Relaxed surfaces of RuMn2V5 (P4/mmm)

Miller indices refer to the conventional cell with roughly a = 4.2 Å, c = 6.0 Å. A slab's termination, or an adsorbate's site, needn't be the most stable one. Unless it was free, the lattice is the bulk crystal's, which may come from another functional.

A (100) slab (6 Mn, 3 Ru and 15 V atoms, net moment 3.2 μB), relaxed in r2SCAN with the first 8 atoms held:
24
Lattice="4.1803 0 0 0 5.9202 0 0 0 25.0107" pbc="T T F"
Ru 0 0 11.46
V 2.09 1.497 11.46
Mn 0 2.96 11.46
V 2.09 4.424 11.46
Mn 2.09 0 13.55
V 0 1.497 13.55
V 2.09 2.96 13.55
V 0 4.424 13.55
V 2.09 1.481 7.2
V 2.09 4.439 7.2
Mn 0 2.96 7.289
Ru 0 0 7.385
V 0 1.485 9.343
V 2.09 2.96 9.341
V 0 4.435 9.343
Mn 2.09 0 9.37
Ru 0 0 15.638
V 2.09 1.502 15.659
Mn 0 2.96 15.68
V 2.09 4.418 15.659
Mn 2.09 0 17.691
V 0 1.468 17.786
V 2.09 2.96 17.757
V 0 4.452 17.786

A (001) slab (4 Mn, 2 Ru and 10 V atoms, net moment 2.5 μB), relaxed in r2SCAN with the first 8 atoms held:
16
Lattice="4.1803 0 0 0 4.1803 0 0 0 24.9038" pbc="T T F"
V 2.09 0 10.207
V 0 2.09 10.207
Ru 0 0 11.704
Mn 2.09 2.09 11.704
V 2.09 0 13.2
V 0 2.09 13.2
Mn 0 0 14.664
V 2.09 2.09 14.664
V 2.09 0 7.278
V 0 2.09 7.278
Mn 0 0 8.707
V 2.09 2.09 8.74
V 2.09 0 16.175
V 0 2.09 16.175
Ru 0 0 17.44
Mn 2.09 2.09 17.885

A (112) slab (10 Mn, 5 Ru and 25 V atoms, net moment 6.3 μB), relaxed in r2SCAN:
40
Lattice="5.9118 0 0 0 8.3665 0 0 0 22.9498" pbc="T T F"
V 1.475 2.112 7.214
V 4.437 2.112 7.214
V 1.48 6.253 7.213
V 4.432 6.253 7.213
Mn 2.956 0.001 7.274
Mn 2.956 4.193 7.329
V 0 8.34 7.26
Ru 0 4.204 7.411
V 1.47 8.365 9.346
V 4.441 8.365 9.346
Mn 0 2.062 9.362
Ru 2.956 2.098 9.361
V 1.469 4.202 9.377
V 4.443 4.202 9.377
Mn 0 6.315 9.375
V 2.956 6.284 9.359
Ru 0 0.012 11.475
Mn 2.956 0.012 11.475
V 1.483 2.104 11.484
V 4.429 2.104 11.484
V 0 4.195 11.475
Mn 2.956 4.195 11.475
V 1.483 6.287 11.466
V 4.429 6.287 11.466
V 1.47 0.025 13.604
V 4.441 0.025 13.604
Mn 0 2.075 13.575
V 2.956 2.106 13.591
V 1.469 4.188 13.572
V 4.443 4.188 13.572
Mn 0 6.328 13.588
Ru 2.956 6.292 13.589
Ru 0 4.186 15.539
Mn 2.956 4.197 15.621
V 0 0.05 15.69
Mn 2.956 0.023 15.676
V 1.48 2.137 15.737
V 4.432 2.137 15.737
V 1.475 6.278 15.736
V 4.437 6.278 15.736

A (111) slab (16 Mn, 8 Ru and 40 V atoms, net moment 10.4 μB), relaxed in r2SCAN:
64
Lattice="5.9118 0 0 0 13.2342 0 0 0 25.1383" pbc="T T F"
V 2.956 2.722 7.301
Mn 0 2.781 7.274
V 1.5 0.65 7.882
V 4.411 0.65 7.882
V 1.468 7.332 7.946
V 4.444 7.332 7.946
Mn 2.956 5.349 8.562
Ru 0 5.392 8.633
Mn 0 11.923 8.563
Ru 2.956 11.951 8.699
V 1.485 3.315 9.24
V 4.427 3.315 9.24
V 1.489 9.895 9.156
V 4.422 9.895 9.156
V 0 1.31 9.885
Mn 2.956 1.359 9.893
Mn 0 7.981 9.907
V 2.956 7.954 9.895
V 1.461 5.975 10.567
V 4.451 5.975 10.567
V 1.487 12.575 10.564
V 4.424 12.575 10.564
Ru 2.956 3.99 11.247
Ru 0 10.601 11.215
Mn 2.956 10.568 11.241
Mn 0 3.964 11.261
V 1.475 1.973 11.894
V 4.437 1.973 11.894
V 1.479 8.605 11.897
V 4.433 8.605 11.897
V 0 6.634 12.574
Mn 2.956 6.635 12.568
Mn 0 13.231 12.571
V 2.956 13.232 12.565
V 1.481 4.659 13.244
V 4.431 4.659 13.244
V 1.477 11.261 13.242
V 4.435 11.261 13.242
Ru 0 2.642 13.891
Mn 2.956 2.668 13.877
Mn 0 9.298 13.897
Ru 2.956 9.265 13.924
V 1.495 0.657 14.572
V 4.417 0.657 14.572
V 1.468 7.291 14.575
V 4.443 7.291 14.575
Mn 0 5.273 15.245
V 0 11.912 15.243
Mn 2.956 11.885 15.231
V 2.956 5.322 15.253
V 1.471 3.317 15.899
V 4.441 3.317 15.899
V 1.467 9.971 15.982
V 4.445 9.971 15.982
Ru 0 7.915 16.44
Ru 2.956 1.24 16.505
Mn 0 1.283 16.577
Mn 2.956 7.943 16.575
V 1.488 12.535 17.193
V 4.423 12.535 17.193
V 1.455 5.982 17.257
V 4.456 5.982 17.257
V 0 3.91 17.838
Mn 2.956 3.851 17.864

A (113) slab (14 Mn, 7 Ru and 35 V atoms, net moment 7.9 μB), relaxed in r2SCAN with the first 20 atoms held:
56
Lattice="5.9118 0 0 2.9559 10.6623 0 0 0 25.6247" pbc="T T F"
V 4.434 7.806 10.987
V 7.39 7.806 10.987
V 2.956 9.847 11.383
Mn 5.912 9.847 11.383
V 1.478 1.227 11.78
V 4.434 1.227 11.78
Mn 2.956 3.287 12.204
Ru 5.912 3.287 12.204
V 4.434 5.347 12.628
V 7.39 5.347 12.628
Mn 2.956 7.389 13.024
V 5.912 7.389 13.024
V 4.434 9.431 13.421
V 7.39 9.431 13.421
Ru 2.956 0.829 13.845
Mn 5.912 0.829 13.845
V 1.478 2.889 14.269
V 4.434 2.889 14.269
V 2.956 4.931 14.666
Mn 5.912 4.931 14.666
Mn 5.912 10.392 7.272
Ru 5.912 0.078 7.473
V 1.489 1.997 7.646
V 4.423 1.997 7.646
Mn 2.956 4.099 8.075
V 5.912 4.066 8.065
V 4.448 6.169 8.433
V 7.376 6.169 8.433
Mn 2.956 8.173 8.876
Ru 5.912 8.15 9.003
V 4.427 10.245 9.329
V 7.397 10.245 9.329
V 2.956 1.636 9.703
Mn 5.912 1.679 9.748
V 1.471 3.695 10.113
V 4.441 3.695 10.113
Mn 5.912 5.713 10.53
Ru 2.956 5.752 10.538
V 4.441 6.971 15.087
V 7.383 6.971 15.087
Ru 2.956 9.031 15.511
Mn 5.912 9.056 15.519
V 1.49 0.421 15.94
V 4.422 0.421 15.94
Mn 2.956 2.465 16.307
V 5.912 2.488 16.304
V 1.475 4.521 16.795
V 4.437 4.521 16.795
Ru 5.912 6.592 17.03
Mn 2.956 6.569 17.123
V 4.429 8.59 17.613
V 7.394 8.59 17.613
V 2.956 0.045 17.982
Mn 5.912 0.058 17.997
V 1.502 2.244 18.265
V 4.41 2.244 18.265

A (102) slab (10 Mn, 5 Ru and 25 V atoms, net moment 4.7 μB), relaxed in r2SCAN with the first 16 atoms held:
40
Lattice="4.1803 0 0 0 10.2444 0 0 0 25.4579" pbc="T T F"
V 2.09 0.875 10.931
V 2.09 3.426 10.917
V 2.09 5.978 10.904
Mn 2.09 8.548 10.917
Mn 0 1.72 12.125
V 0 4.272 12.112
Ru 0 6.842 12.125
V 0 9.413 12.138
V 2.09 0.015 13.333
V 2.09 2.566 13.319
Mn 2.09 5.137 13.333
V 2.09 7.707 13.346
V 0 0.86 14.527
Ru 0 3.431 14.541
Mn 0 8.553 14.541
V 0 6.002 14.554
V 0 0.863 7.263
V 0 5.846 7.317
Mn 0 8.427 7.257
Ru 0 3.413 7.496
Mn 2.09 1.679 8.469
V 2.09 4.269 8.472
V 2.09 6.809 8.469
V 2.09 9.388 8.464
Ru 0 0.015 9.692
V 0 2.603 9.708
Mn 0 5.163 9.71
V 0 7.679 9.691
V 2.09 9.424 15.731
Mn 2.09 1.756 15.779
V 2.09 4.28 15.782
V 2.09 6.847 15.789
Ru 0 0.066 16.957
V 0 2.582 16.976
Mn 0 5.143 16.965
V 0 7.722 16.996
V 2.09 0.987 18.102
Mn 2.09 8.692 18.086
V 2.09 3.521 18.167
V 2.09 6.057 18.166

A (110) slab (8 Mn, 4 Ru and 20 V atoms, net moment 4.5 μB), relaxed in r2SCAN with the first 16 atoms held:
32
Lattice="5.9118 0 0 0 5.9202 0 0 0 24.9056" pbc="T T F"
Mn 0 0 10.236
Ru 2.956 0 10.236
V 0 2.96 10.236
Mn 2.956 2.96 10.236
V 1.478 1.497 11.714
V 4.434 1.497 11.714
V 1.478 4.424 11.714
V 4.434 4.424 11.714
Ru 0 0 13.192
Mn 2.956 0 13.192
Mn 0 2.96 13.192
V 2.956 2.96 13.192
V 1.478 1.497 14.67
V 4.434 1.497 14.67
V 1.478 4.424 14.67
V 4.434 4.424 14.67
Mn 2.956 0 7.104
Mn 0 2.96 7.122
V 2.956 2.96 7.24
Ru 0 0 7.461
V 1.484 1.491 8.727
V 4.427 1.491 8.727
V 1.484 4.429 8.727
V 4.427 4.429 8.727
V 0 2.96 16.15
Mn 0 0 16.167
Ru 2.956 0 16.188
Mn 2.956 2.96 16.178
V 1.451 1.519 17.609
V 4.461 1.519 17.609
V 1.451 4.402 17.609
V 4.461 4.402 17.609

A (312) slab (18 Mn, 9 Ru and 45 V atoms, net moment 8.5 μB), relaxed in r2SCAN:
72
Lattice="8.3665 0 0 0.0119 10.2444 0 0 0 24.2297" pbc="T T F"
V 2.011 2.426 7.282
Mn 2.087 4.997 7.277
Mn 6.3 5.012 7.322
V 6.307 7.646 7.253
V 2.06 7.686 7.273
V 6.295 10.215 7.313
V 6.339 2.45 7.36
Ru 2.104 10.167 7.459
V 4.182 3.388 8.436
V 4.184 5.993 8.42
V 0.013 0.811 8.479
V 4.173 0.879 8.467
Ru 8.367 3.366 8.478
V 0.014 5.957 8.452
Mn 4.223 8.536 8.465
Mn 8.338 8.52 8.482
V 2.093 6.84 9.643
Mn 2.095 1.723 9.695
Mn 6.264 1.699 9.676
V 2.116 4.249 9.673
V 6.251 4.252 9.705
Ru 6.276 6.827 9.688
V 2.09 9.4 9.682
V 6.286 9.423 9.674
Ru 4.173 0 10.912
V 8.365 0 10.906
V 8.351 2.547 10.892
V 4.19 2.559 10.899
Mn 0.008 5.119 10.892
Mn 4.177 5.114 10.876
V 0.013 7.691 10.887
V 4.174 7.678 10.899
V 2.074 0.837 12.135
V 6.28 0.847 12.123
Ru 2.089 3.409 12.115
V 6.272 3.409 12.115
V 2.103 5.981 12.095
V 6.264 5.971 12.107
Mn 2.095 8.531 12.115
Mn 6.278 8.531 12.115
Mn 4.169 1.699 13.338
V 4.192 4.271 13.338
V 8.354 4.26 13.331
V 4.179 6.818 13.324
Ru 8.371 6.819 13.318
V 0.015 9.384 13.331
V 4.176 9.372 13.342
Mn 8.367 1.704 13.354
V 6.293 2.566 14.524
Mn 2.083 5.096 14.535
V 2.099 7.663 14.547
Ru 6.28 10.235 14.541
V 2.062 2.569 14.557
Mn 6.28 5.12 14.554
V 6.27 7.64 14.556
V 2.096 10.222 14.587
Mn 4.218 8.542 15.748
V 8.359 0.825 15.81
V 4.163 0.861 15.778
V 8.362 3.43 15.794
Ru 4.177 3.452 15.751
V 8.371 5.94 15.762
V 4.165 6.008 15.751
Mn 8.332 8.527 15.765
Ru 2.085 6.896 16.771
Mn 6.244 1.806 16.908
V 2.167 4.392 16.948
V 6.205 4.369 16.869
V 6.261 6.848 16.916
Mn 2.09 1.822 16.953
V 2.129 9.376 16.956
V 6.248 9.416 16.976

A (201) slab (24 Mn, 12 Ru and 60 V atoms, net moment 16.9 μB), relaxed in r2SCAN:
96
Lattice="8.3605 0 0 0 12.5566 0 0 0 26.3854" pbc="T T F"
Mn 2.098 11.859 7.34
Ru 8.337 5.597 7.528
V 4.328 0.643 7.808
V 8.235 0.661 7.827
V 2.106 6.921 7.806
V 6.246 6.928 7.794
V 2.091 2.096 8.18
V 6.277 2.195 8.24
Mn 8.348 8.382 8.274
Mn 4.188 8.458 8.298
V 6.26 9.858 8.648
V 4.16 3.56 8.679
V 0.023 3.492 8.761
V 2.095 9.747 8.753
Mn 2.103 4.869 9.278
Mn 6.254 4.874 9.284
Ru 4.187 11.179 9.269
Ru 8.352 11.158 9.251
V 2.091 0.035 9.708
V 6.277 0.001 9.658
V 4.185 6.292 9.657
V 8.353 6.274 9.739
Mn 4.188 1.426 10.154
Mn 8.358 1.401 10.179
V 2.086 7.66 10.218
V 6.272 7.682 10.2
V 2.098 2.786 10.689
V 6.267 2.769 10.7
V 4.194 9.062 10.727
V 8.344 9.051 10.718
Ru 0.003 4.184 11.241
Ru 4.178 4.197 11.211
Mn 2.088 10.451 11.218
Mn 6.269 10.455 11.195
V 2.094 5.602 11.721
V 6.266 5.6 11.723
V 4.19 11.877 11.688
V 8.352 11.876 11.687
V 2.092 0.71 12.171
V 6.27 0.703 12.17
Mn 4.184 6.982 12.209
Mn 8.357 6.985 12.232
V 0.002 2.085 12.695
V 4.18 2.094 12.68
V 2.089 8.361 12.704
V 6.27 8.354 12.706
Mn 2.091 3.496 13.191
Mn 6.272 3.494 13.194
Ru 4.179 9.771 13.194
Ru 8.359 9.775 13.192
V 0 4.896 13.705
V 4.182 4.905 13.69
V 2.09 11.192 13.679
V 6.27 11.186 13.681
Mn 0.003 0.008 14.176
Mn 4.176 0.005 14.154
V 2.09 6.287 14.215
V 6.272 6.28 14.214
V 2.086 1.39 14.662
V 6.274 1.388 14.664
V 0.009 7.67 14.697
V 4.171 7.671 14.699
Ru 4.183 2.806 15.145
Ru 8.359 2.793 15.174
Mn 2.089 9.091 15.19
Mn 6.268 9.096 15.167
V 2.087 4.221 15.686
V 6.278 4.204 15.696
V 0.014 10.485 15.658
V 4.164 10.496 15.668
Mn 0.008 5.564 16.232
Mn 4.178 5.589 16.206
V 2.091 11.865 16.186
V 6.267 11.887 16.168
V 4.172 0.716 16.646
V 0.005 0.698 16.728
V 2.097 6.989 16.728
V 6.271 6.955 16.678
Mn 2.074 2.116 17.101
Mn 6.283 2.121 17.107
Ru 0.007 8.367 17.117
Ru 4.172 8.389 17.134
V 4.203 3.498 17.624
V 6.275 9.8 17.633
V 8.341 3.43 17.706
V 2.08 9.689 17.737
V 2.097 4.795 18.145
Mn 0.007 11.089 18.088
Mn 4.168 11.164 18.111
V 6.271 4.893 18.206
V 2.065 0.062 18.591
V 6.286 0.069 18.58
V 0.148 6.347 18.577
V 4.055 6.329 18.559
Ru 4.156 1.393 18.858
Mn 6.278 7.687 19.045

A (210) slab (12 Mn, 6 Ru and 30 V atoms, net moment 5.1 μB), relaxed in r2SCAN with the first 16 atoms held:
48
Lattice="5.9202 0 0 0 9.3474 0 0 0 24.8421" pbc="T T F"
Mn 0 0.935 11.019
V 2.96 0.935 11.019
V 1.497 5.608 11.019
V 4.424 5.608 11.019
Ru 0 3.739 11.954
Mn 2.96 3.739 11.954
V 1.497 8.413 11.954
V 4.424 8.413 11.954
V 1.497 1.869 12.888
V 4.424 1.869 12.888
Mn 0 6.543 12.888
V 2.96 6.543 12.888
Ru 0 0 13.823
Mn 2.96 0 13.823
V 1.497 4.674 13.823
V 4.424 4.674 13.823
V 1.49 3.756 7.281
V 4.43 3.756 7.281
Mn 0 8.508 7.266
V 2.96 8.544 7.273
Mn 2.96 1.904 8.183
Ru 0 1.967 8.234
V 1.496 6.511 8.173
V 4.424 6.511 8.173
V 1.498 0.004 9.132
V 4.422 0.004 9.132
Mn 0 4.706 9.132
V 2.96 4.668 9.126
Mn 2.96 7.478 10.044
V 1.477 2.804 10.061
V 4.443 2.804 10.061
Ru 0 7.478 10.087
Mn 0 2.811 14.728
V 2.96 2.806 14.794
V 1.499 7.489 14.782
V 4.421 7.489 14.782
V 1.484 0.936 15.705
V 4.437 0.936 15.705
Ru 0 5.597 15.687
Mn 2.96 5.624 15.716
V 1.491 3.721 16.675
V 4.429 3.721 16.675
Mn 0 8.378 16.729
V 2.96 8.416 16.67
Ru 0 1.908 17.371
V 1.492 6.46 17.567
V 4.428 6.46 17.567
Mn 2.96 1.753 17.695

A (103) slab (12 Mn, 6 Ru and 30 V atoms, net moment 6.4 μB), relaxed in r2SCAN with the first 18 atoms held:
48
Lattice="4.1803 0 0 0 13.8679 0 0 0 25.2373" pbc="T T F"
V 0 5.056 10.849
V 2.09 11.976 10.819
Mn 2.09 0.637 11.28
Mn 0 7.571 11.28
V 2.09 3.166 11.741
V 0 10.086 11.711
V 2.09 5.681 12.173
Ru 0 12.615 12.173
V 0 1.276 12.634
V 2.09 8.196 12.604
Mn 0 3.791 13.065
Mn 2.09 10.725 13.065
V 0 6.306 13.496
V 2.09 13.254 13.526
V 2.09 1.901 13.957
Ru 0 8.835 13.957
V 2.09 4.416 14.388
V 0 11.364 14.418
V 0 12.238 7.375
Mn 0 1.092 7.606
Mn 2.09 8.013 7.631
V 0 3.853 8.122
V 2.09 10.683 8.166
V 2.09 13.192 8.561
Ru 0 6.285 8.737
V 2.09 1.909 8.986
V 0 8.869 8.99
Mn 2.09 4.393 9.465
Mn 0 11.343 9.52
V 2.09 6.903 9.908
V 0 13.853 9.911
Ru 0 2.535 10.35
V 2.09 9.452 10.361
Mn 0 13.859 14.82
Mn 2.09 6.95 14.896
V 0 2.511 15.322
V 2.09 9.455 15.337
Ru 0 5.056 15.771
V 2.09 12.019 15.757
V 0 7.572 16.212
V 2.09 0.641 16.258
Mn 2.09 3.257 16.683
Mn 0 10.138 16.662
V 2.09 5.779 17.049
V 0 12.717 17.084
Ru 0 1.262 17.339
V 2.09 8.366 17.55
V 2.09 10.98 17.942

A (211) slab (12 Mn, 6 Ru and 30 V atoms, net moment 5.6 μB), relaxed in r2SCAN with the first 18 atoms held:
48
Lattice="7.2473 0 0 -2.4249 8.0073 0 0 0 25.2463" pbc="T T F"
V 1.223 2.537 10.845
V -0.017 6.557 10.835
Mn 6.042 1.817 11.286
Mn 4.829 5.821 11.286
V 3.614 1.097 11.727
V 2.428 5.085 11.737
V 1.212 0.361 12.177
Ru 0 4.365 12.177
V 4.819 3.645 12.618
V 3.634 7.632 12.628
Mn 2.418 2.908 13.069
Mn 1.206 6.912 13.069
V 0.017 2.172 13.519
V -1.223 6.192 13.509
Ru 4.836 1.452 13.96
V 3.624 5.456 13.96
V 2.408 0.732 14.401
V 1.223 4.72 14.411
V 1.428 0.474 7.359
Mn 3.738 7.674 7.643
Mn 5.027 3.668 7.676
V 1.208 6.827 8.139
V 2.372 3.038 8.152
V -1.202 6.165 8.578
Ru 0.067 2.167 8.675
V 4.795 1.451 8.98
V 3.63 5.463 9.017
Mn 2.446 0.699 9.484
Mn 1.21 4.761 9.519
V 0.023 0.013 9.915
V -1.185 3.996 9.943
V 3.618 3.265 10.347
Ru 2.424 7.284 10.378
Mn -1.18 3.996 14.862
Mn -2.425 8.006 14.891
V 3.642 3.281 15.319
V 2.422 7.275 15.313
V 1.213 2.539 15.788
Ru -0.033 6.54 15.775
V 4.804 5.8 16.215
V 6.069 1.819 16.258
Mn 2.344 5.086 16.635
Mn 3.584 1.053 16.651
V 1.168 0.282 17.05
V -0.072 4.39 17.127
Ru 4.724 3.617 17.363
V 3.472 7.552 17.501
V 2.329 2.924 17.964
